Computed properties of Fe7AlN2 (P4/mmm)

This crystal was modelled from Mn7InN2 (P4/mmm; itself a constructed crystal) by replacing Mn by Fe, then replacing In by Al.

Structure relaxed by PBEsol in the program VASP. Also run on that structure: the hybrid HSE06 (VASP) and r2SCAN+SOC (VASP).

Computing times, on virtual CPUs of a shared Intel Xeon server
Method | k-points | One run
PBEsol (VASP) | 8×8×4 | not given
r2SCAN+SOC (VASP) | 8×8×4 | not given
SCAN (VASP) | 8×8×4 | not given
HSE06 (VASP) | 4×4×2 | not given
PBEsol+DMFT (w2dynamics) | 12×12×6 | 12 min on 16 CPUs
One run is the wall time to compute the 10-atom cell from scratch, at fixed geometry with those k-points, plus any analysis of its bands, orbitals and charges, which differs between methods. DMFT's k-points and times are for primitive cells, which can have fewer atoms, and one run covers its bands and all the iterations of its loop.

The anisotropy is the energy with the spins across an axis, as a mean over such directions, less that with them along it. Here that axis is the crystal's main axis of symmetry. It is the spin-orbit part alone, with no dipolar or shape energy, for a perfectly ordered crystal at 0 K, from the magnetic force theorem on a finer k-mesh than the one listed (in the first method, 18×18×9). In tests on 17 metals, PBEsol gave the measured sign for 16, but came within a factor of two for only 10. The spins were started parallel, and another order may lie lower.

The crystal is tetragonal (P4/mmm). Its primitive cell in extended XYZ format, in Å:
10
Lattice="3.6868 0 0 0 3.6868 0 0 0 7.3992" pbc="T T T"
N 0 0 1.84
N 0 0 5.559
Fe 0 0 0
Fe 0 0 3.7
Fe 1.843 1.843 0
Fe 0 1.843 1.888
Fe 0 1.843 5.511
Fe 1.843 0 1.888
Fe 1.843 0 5.511
Al 1.843 1.843 3.7

At 0 K, the machine-learned potential PET-OMat-S finds no imaginary vibration in a supercell of 40 atoms.

Property | Method and value
Formation energy (eV/atom) | PBEsol gives −0.247
Spin moment per atom (μB) | PBEsol gives 0.97, HSE06 gives 1.75, r2SCAN+SOC gives 1.64
Volume per atom (Å³) | PBEsol gives 10.06
Magnetocrystalline anisotropy (positive for an easy axis), in meV/atom | PBEsol gives −0.005
Magnetocrystalline anisotropy per volume (positive for an easy axis), in MJ/m³ | PBEsol gives −0.08

It has no band gap in PBEsol, and the states at the Fermi level are mainly Fe d. Dynamical mean-field theory (PBEsol+DMFT in w2dynamics; U = 7.2 eV and J = 0.82 eV on Fe d; a static U of 6 eV on N p) describes the paramagnet at 600 K. Such results depend on U and J, and some true Mott insulators stay metals. The paramagnet is a metal whose carriers scatter off the localised d electrons of Fe, so no mass enhancement is given. It has unscreened d moments of up to 2.7 μB.